Relaxed structures from a DFT study of Ag at the Σ13 (510)[001] symmetric tilt grain boundary in fcc Cu

They can include metastable forms and reference structures, such as a clean host or a free molecule. Learned potentials proposed many of the starting structures, and made any amorphous part.

A slab (1 Ag and 204 Cu atoms), relaxed in r2SCAN with the first 36 atoms held:
205
Lattice="10.727 0 0 0 9.1162 0 0 0 36.42" pbc="T T F"
Cu 0.897 6.409 17.013
Cu 4.473 6.409 17.013
Cu 8.048 6.409 17.013
Cu 2.685 8.138 17.146
Cu 6.261 8.138 17.146
Cu 9.836 8.138 17.146
Cu 0.897 0.931 17.391
Cu 4.473 0.931 17.391
Cu 8.048 0.931 17.391
Cu 2.685 2.721 17.74
Cu 6.261 2.721 17.74
Cu 9.836 2.721 17.74
Cu 2.685 0.624 18.911
Cu 6.261 0.624 18.911
Cu 9.836 0.624 18.911
Cu 0.897 4.307 18.859
Cu 4.473 4.307 18.859
Cu 8.048 4.307 18.859
Cu 2.685 6.146 18.915
Cu 6.261 6.146 18.915
Cu 9.836 6.146 18.915
Cu 0.897 7.982 18.912
Cu 4.473 7.982 18.912
Cu 8.048 7.982 18.912
Cu 2.685 2.747 20.052
Cu 6.261 2.747 20.052
Cu 9.836 2.747 20.052
Cu 0.897 0.942 20.418
Cu 4.473 0.942 20.418
Cu 8.048 0.942 20.418
Cu 2.685 8.139 20.676
Cu 6.261 8.139 20.676
Cu 9.836 8.139 20.676
Cu 0.897 6.412 20.809
Cu 4.473 6.412 20.809
Cu 8.048 6.412 20.809
Cu 0.903 8.667 6.487
Cu 4.479 8.668 6.487
Cu 8.054 8.668 6.487
Cu 2.691 1.254 6.798
Cu 6.267 1.254 6.797
Cu 9.842 1.254 6.797
Cu 0.903 2.987 7.113
Cu 4.479 2.987 7.113
Cu 8.055 2.987 7.112
Cu 2.691 4.728 7.43
Cu 6.267 4.728 7.43
Cu 9.842 4.728 7.43
Cu 0.903 6.477 7.716
Cu 4.478 6.477 7.716
Cu 8.054 6.477 7.715
Cu 2.69 8.204 8.066
Cu 6.266 8.204 8.065
Cu 9.842 8.204 8.066
Cu 0.903 0.899 8.487
Cu 4.479 0.899 8.487
Cu 8.055 0.899 8.487
Cu 2.691 2.661 8.824
Cu 6.267 2.662 8.823
Cu 9.843 2.662 8.823
Cu 0.904 4.414 9.139
Cu 4.479 4.414 9.139
Cu 8.055 4.414 9.139
Cu 2.692 6.15 9.476
Cu 6.267 6.15 9.475
Cu 9.843 6.15 9.475
Cu 0.904 7.896 9.842
Cu 4.479 7.896 9.842
Cu 8.055 7.896 9.841
Cu 2.692 0.539 10.216
Cu 6.267 0.539 10.216
Cu 9.843 0.539 10.216
Cu 0.903 2.304 10.576
Cu 4.479 2.304 10.576
Cu 8.055 2.304 10.576
Cu 2.692 4.048 10.915
Cu 6.268 4.048 10.915
Cu 9.843 4.048 10.915
Cu 0.903 5.785 11.242
Cu 4.48 5.785 11.242
Cu 8.055 5.785 11.241
Cu 2.691 7.535 11.583
Cu 6.267 7.535 11.583
Cu 9.842 7.535 11.583
Cu 0.902 0.185 11.957
Cu 4.478 0.185 11.957
Cu 8.053 0.185 11.957
Cu 2.689 1.948 12.335
Cu 6.265 1.948 12.334
Cu 9.84 1.948 12.334
Cu 0.901 3.702 12.685
Cu 4.477 3.702 12.685
Cu 8.052 3.703 12.685
Cu 2.689 5.444 13.007
Cu 6.265 5.444 13.008
Cu 9.84 5.444 13.008
Cu 0.9 7.179 13.334
Cu 4.477 7.179 13.334
Cu 8.052 7.179 13.334
Cu 2.688 8.923 13.688
Cu 6.264 8.923 13.688
Cu 9.839 8.923 13.688
Cu 0.899 1.592 14.066
Cu 4.476 1.592 14.066
Cu 8.051 1.591 14.066
Cu 2.688 3.385 14.447
Cu 6.263 3.385 14.448
Cu 9.839 3.385 14.448
Cu 0.899 5.128 14.8
Cu 4.475 5.128 14.8
Cu 8.051 5.127 14.801
Cu 2.687 6.803 15.112
Cu 6.262 6.803 15.112
Cu 9.838 6.803 15.113
Cu 0.899 8.531 15.426
Cu 4.474 8.531 15.426
Cu 8.05 8.531 15.427
Cu 2.686 1.221 15.744
Cu 6.262 1.22 15.745
Cu 9.837 1.22 15.745
Cu 0.898 3.086 16.152
Cu 4.474 3.086 16.152
Cu 8.049 3.086 16.151
Cu 2.684 4.819 16.666
Cu 6.26 4.819 16.667
Cu 9.836 4.819 16.667
Cu 2.684 4.825 21.165
Cu 6.26 4.826 21.164
Cu 9.836 4.826 21.163
Cu 0.898 3.094 21.658
Cu 4.473 3.094 21.657
Cu 8.049 3.094 21.656
Cu 2.685 1.237 22.056
Cu 6.26 1.238 22.055
Cu 9.838 1.238 22.054
Cu 0.898 8.542 22.383
Cu 4.473 8.542 22.383
Cu 8.049 8.542 22.382
Cu 2.685 6.809 22.71
Cu 6.26 6.807 22.713
Cu 9.837 6.807 22.713
Cu 0.898 5.13 23.022
Cu 4.472 5.13 23.022
Cu 8.048 5.131 23.021
Cu 2.686 3.392 23.369
Cu 6.262 3.393 23.363
Cu 9.836 3.393 23.363
Cu 0.9 1.604 23.741
Cu 4.473 1.604 23.741
Cu 8.049 1.603 23.738
Cu 2.687 8.936 24.118
Cu 6.262 8.939 24.111
Cu 9.839 8.939 24.111
Cu 0.901 7.186 24.481
Cu 4.474 7.186 24.481
Cu 8.051 7.187 24.477
Cu 2.687 5.445 24.817
Cu 6.261 5.442 24.821
Cu 9.841 5.442 24.821
Cu 0.898 3.707 25.14
Cu 4.477 3.707 25.14
Cu 8.051 3.708 25.139
Cu 2.688 1.964 25.484
Cu 6.265 1.967 25.474
Cu 9.84 1.967 25.474
Cu 0.901 0.206 25.843
Cu 4.475 0.206 25.843
Cu 8.052 0.206 25.842
Cu 2.689 7.545 26.228
Cu 6.264 7.548 26.214
Cu 9.84 7.548 26.214
Cu 0.899 5.791 26.587
Cu 4.478 5.79 26.587
Cu 8.052 5.792 26.574
Cu 2.688 4.055 26.918
Cu 6.262 4.056 26.931
Cu 9.841 4.056 26.93
Cu 8.052 2.327 27.25
Cu 0.903 2.325 27.256
Cu 4.474 2.325 27.256
Cu 2.688 0.571 27.592
Cu 6.264 0.573 27.575
Cu 9.839 0.572 27.576
Cu 0.895 7.924 27.936
Cu 4.481 7.924 27.936
Cu 8.052 7.919 27.929
Cu 2.687 6.136 28.34
Cu 6.272 6.113 28.352
Cu 9.83 6.113 28.352
Cu 0.862 4.367 28.715
Cu 4.512 4.367 28.715
Cu 8.051 4.381 28.697
Cu 2.688 2.624 29.004
Cu 6.276 2.625 28.974
Cu 9.827 2.625 28.974
Cu 0.894 0.898 29.295
Cu 4.482 0.898 29.295
Cu 8.051 0.896 29.286
Cu 2.688 8.285 29.635
Cu 6.268 8.284 29.613
Cu 9.835 8.284 29.613
Cu 8.051 6.578 29.936
Cu 0.872 6.578 29.96
Cu 4.503 6.578 29.96
Ag 2.687 4.764 30.575

A slab (1 Ag and 203 Cu atoms), relaxed in r2SCAN with the first 36 atoms held:
204
Lattice="10.727 0 0 0 9.1162 0 0 0 36.42" pbc="T T F"
Cu 0.897 6.409 17.013
Cu 4.473 6.409 17.013
Cu 8.048 6.409 17.013
Cu 2.685 8.138 17.146
Cu 6.261 8.138 17.146
Cu 9.836 8.138 17.146
Cu 0.897 0.931 17.391
Cu 4.473 0.931 17.391
Cu 8.048 0.931 17.391
Cu 2.685 2.721 17.74
Cu 6.261 2.721 17.74
Cu 9.836 2.721 17.74
Cu 2.685 0.624 18.911
Cu 6.261 0.624 18.911
Cu 9.836 0.624 18.911
Cu 0.897 4.307 18.859
Cu 4.473 4.307 18.859
Cu 8.048 4.307 18.859
Cu 2.685 6.146 18.915
Cu 6.261 6.146 18.915
Cu 9.836 6.146 18.915
Cu 0.897 7.982 18.912
Cu 4.473 7.982 18.912
Cu 8.048 7.982 18.912
Cu 2.685 2.747 20.052
Cu 6.261 2.747 20.052
Cu 9.836 2.747 20.052
Cu 0.897 0.942 20.418
Cu 4.473 0.942 20.418
Cu 8.048 0.942 20.418
Cu 2.685 8.139 20.676
Cu 6.261 8.139 20.676
Cu 9.836 8.139 20.676
Cu 0.897 6.412 20.809
Cu 4.473 6.412 20.809
Cu 8.048 6.412 20.809
Cu 8.053 8.637 6.479
Cu 0.882 8.688 6.477
Cu 4.5 8.689 6.478
Cu 6.308 1.237 6.79
Cu 9.8 1.236 6.789
Cu 2.691 1.255 6.785
Cu 0.837 2.924 7.084
Cu 4.545 2.925 7.085
Cu 8.055 2.996 7.11
Ag 2.692 4.784 7.101
Cu 6.267 4.728 7.425
Cu 9.841 4.728 7.425
Cu 0.841 6.53 7.724
Cu 4.542 6.531 7.725
Cu 8.054 6.471 7.722
Cu 2.69 8.204 8.044
Cu 6.286 8.22 8.083
Cu 9.822 8.218 8.081
Cu 0.897 0.892 8.486
Cu 4.485 0.893 8.487
Cu 8.055 0.896 8.498
Cu 2.691 2.667 8.793
Cu 6.276 2.658 8.827
Cu 9.834 2.657 8.826
Cu 0.905 4.413 9.112
Cu 4.478 4.413 9.112
Cu 8.055 4.412 9.143
Cu 2.692 6.152 9.45
Cu 6.273 6.149 9.484
Cu 9.836 6.148 9.483
Cu 0.905 7.9 9.846
Cu 4.479 7.9 9.847
Cu 8.055 7.896 9.859
Cu 2.691 0.543 10.207
Cu 6.267 0.543 10.226
Cu 9.844 0.542 10.226
Cu 0.909 2.309 10.565
Cu 4.474 2.31 10.565
Cu 8.055 2.305 10.585
Cu 6.263 4.048 10.912
Cu 9.848 4.046 10.913
Cu 2.691 4.05 10.894
Cu 0.908 5.782 11.229
Cu 4.474 5.781 11.229
Cu 8.056 5.782 11.248
Cu 2.69 7.535 11.576
Cu 6.263 7.535 11.588
Cu 9.846 7.535 11.589
Cu 0.906 0.19 11.957
Cu 4.473 0.19 11.957
Cu 8.053 0.188 11.965
Cu 2.689 1.952 12.331
Cu 6.26 1.952 12.336
Cu 9.845 1.95 12.336
Cu 0.906 3.702 12.682
Cu 4.473 3.703 12.682
Cu 8.052 3.704 12.686
Cu 2.689 5.441 13.002
Cu 6.26 5.443 13.006
Cu 9.845 5.442 13.006
Cu 0.904 7.177 13.33
Cu 4.472 7.177 13.329
Cu 8.052 7.178 13.335
Cu 2.688 8.923 13.686
Cu 6.26 8.924 13.688
Cu 9.842 8.923 13.688
Cu 0.902 1.593 14.069
Cu 4.473 1.594 14.068
Cu 8.051 1.594 14.068
Cu 2.688 3.385 14.449
Cu 6.262 3.387 14.448
Cu 9.84 3.385 14.448
Cu 0.901 5.127 14.799
Cu 4.473 5.127 14.8
Cu 8.051 5.128 14.799
Cu 2.687 6.802 15.111
Cu 6.26 6.803 15.11
Cu 9.84 6.802 15.111
Cu 0.9 8.53 15.426
Cu 4.473 8.53 15.426
Cu 8.049 8.53 15.426
Cu 2.686 1.219 15.746
Cu 6.261 1.221 15.744
Cu 9.837 1.22 15.745
Cu 0.898 3.087 16.153
Cu 4.474 3.088 16.154
Cu 8.049 3.087 16.152
Cu 2.685 4.82 16.669
Cu 6.26 4.819 16.666
Cu 9.836 4.819 16.667
Cu 2.684 4.825 21.164
Cu 6.26 4.825 21.164
Cu 9.836 4.826 21.164
Cu 0.897 3.093 21.658
Cu 4.474 3.093 21.658
Cu 8.049 3.093 21.659
Cu 2.685 1.238 22.055
Cu 6.261 1.238 22.055
Cu 9.836 1.238 22.055
Cu 0.898 8.541 22.384
Cu 4.474 8.541 22.383
Cu 8.049 8.541 22.384
Cu 2.685 6.807 22.715
Cu 6.261 6.807 22.715
Cu 9.836 6.807 22.715
Cu 0.897 5.13 23.022
Cu 4.473 5.13 23.021
Cu 8.048 5.13 23.022
Cu 2.686 3.392 23.366
Cu 6.262 3.392 23.366
Cu 9.838 3.392 23.366
Cu 0.898 1.601 23.743
Cu 4.474 1.601 23.742
Cu 8.05 1.601 23.743
Cu 2.688 8.937 24.114
Cu 6.262 8.938 24.114
Cu 9.838 8.937 24.115
Cu 0.9 7.186 24.482
Cu 4.475 7.186 24.482
Cu 8.05 7.186 24.482
Cu 2.687 5.441 24.823
Cu 6.263 5.441 24.823
Cu 9.84 5.442 24.824
Cu 0.9 3.707 25.142
Cu 4.476 3.707 25.141
Cu 8.053 3.707 25.141
Cu 2.689 1.966 25.479
Cu 6.264 1.966 25.479
Cu 9.84 1.966 25.478
Cu 0.901 0.203 25.848
Cu 4.476 0.203 25.848
Cu 8.052 0.203 25.848
Cu 2.689 7.544 26.223
Cu 6.264 7.544 26.222
Cu 9.84 7.544 26.221
Cu 0.901 5.791 26.585
Cu 4.476 5.791 26.585
Cu 8.052 5.792 26.584
Cu 2.688 4.057 26.931
Cu 6.264 4.056 26.931
Cu 9.84 4.057 26.931
Cu 0.901 2.325 27.256
Cu 4.476 2.325 27.257
Cu 8.052 2.325 27.255
Cu 2.688 0.57 27.583
Cu 6.264 0.57 27.582
Cu 9.839 0.57 27.581
Cu 0.9 7.914 27.938
Cu 4.476 7.914 27.939
Cu 8.052 7.915 27.938
Cu 2.687 6.099 28.368
Cu 6.263 6.099 28.367
Cu 9.838 6.098 28.367
Cu 0.9 4.376 28.705
Cu 4.475 4.376 28.704
Cu 8.051 4.376 28.703
Cu 2.688 2.634 28.975
Cu 6.264 2.634 28.974
Cu 9.839 2.634 28.973
Cu 0.9 0.898 29.291
Cu 4.476 0.898 29.291
Cu 8.052 0.898 29.291
Cu 2.687 8.278 29.618
Cu 6.264 8.278 29.618
Cu 9.839 8.277 29.618
Cu 0.899 6.57 29.943
Cu 4.475 6.571 29.943
Cu 8.051 6.57 29.942
